Relaxed structures from a DFT study of CoI2 (C2/m)

They can include metastable forms and reference structures, such as a clean host or a free molecule. Learned potentials proposed many of the starting structures, and made any amorphous part.

A crystal (CoI2, net moment 4.8 μB), relaxed in rev-vdW-DF2:
{"group": "C2/m", "cell": {"a": 6.796, "b": 3.926, "c": 6.571, "beta": 90.27}, "sites": [["Co", "2c", 0, 0, 0.5], ["I", "4i", 0.167, 0.5, 0.2679]]}

A crystal (2 Co and 4 I atoms, net moment 0.9 μB), relaxed in rev-vdW-DF2:
6
Lattice="-1.9209 3.3351 6.3013 3.9642 -0.0626 6.371 1.9279 3.3392 0" pbc="T T T"
Co 0 0 0
I -0.042 4.477 4.808
I 2.029 1.055 4.932
Co 1.986 3.306 6.336
I 1.942 5.557 7.74
I 4.014 2.135 7.864
